Relaxed crystal structures

NaCN (P63mc), relaxed in PBE:
{"group": "P6_3mc", "cell": {"a": 4.105, "c": 8.845}, "sites": [["Na", "2b", "1/3", "2/3", 0], ["C", "2b", "1/3", "2/3", 0.2818], ["N", "2b", "1/3", "2/3", 0.415]]}

Na3CO2I3 (R-3c), relaxed in PBE:
{"group": "R-3c", "cell": {"a": 12.19, "c": 15.669}, "sites": [["Na", "18e", 0.2365, 0, 0.25], ["I", "18e", 0.7295, 0, 0.25], ["C", "6b", 0, 0, 0], ["O", "12c", 0, 0, 0.0747]]}

Na3CO2I3 (C2/m), relaxed in PBE:
{"group": "C2/m", "cell": {"a": 6.482, "b": 6.48, "c": 13.309, "beta": 100.33}, "sites": [["Na", "2a", 0, 0, 0], ["Na", "4i", 0.4086, 0, 0.7554], ["C", "2d", 0, 0.5, 0.5], ["O", "4i", 0.382, 0, 0.5569], ["I", "2b", 0, 0.5, 0], ["I", "4i", 0.0914, 0, 0.253]]}

Na2CO2I2 (C2/m), relaxed in PBE:
{"group": "C2/m", "cell": {"a": 9.278, "b": 5.447, "c": 9.889, "beta": 95.55}, "sites": [["Na", "4i", 0.8481, 0, 0.1505], ["I", "4i", 0.1879, 0, 0.1746], ["C", "2c", 0, 0, 0.5], ["O", "4i", 0.8989, 0, 0.4196]]}

Na3CO2I3 (Cmcm), relaxed in PBE:
{"group": "Cmcm", "cell": {"a": 5.439, "b": 9.36, "c": 26.255}, "sites": [["C", "4a", 0, 0, 0], ["O", "8f", 0, 0.9051, 0.029], ["Na", "8f", 0, 0.875, 0.1282], ["I", "8f", 0, 0.2109, 0.1237], ["I", "4c", 0, 0.8747, 0.25], ["Na", "4c", 0, 0.209, 0.25]]}

NaSeCN (Pnma), relaxed in PBE:
{"group": "Pnma", "cell": {"a": 14.131, "b": 4.253, "c": 5.827}, "sites": [["Na", "4c", 0.1008, 0.25, 0.072], ["N", "4c", 0.9335, 0.25, 0.181], ["C", "4c", 0.8864, 0.25, 0.3492], ["Se", "4c", 0.8138, 0.25, 0.6021]]}
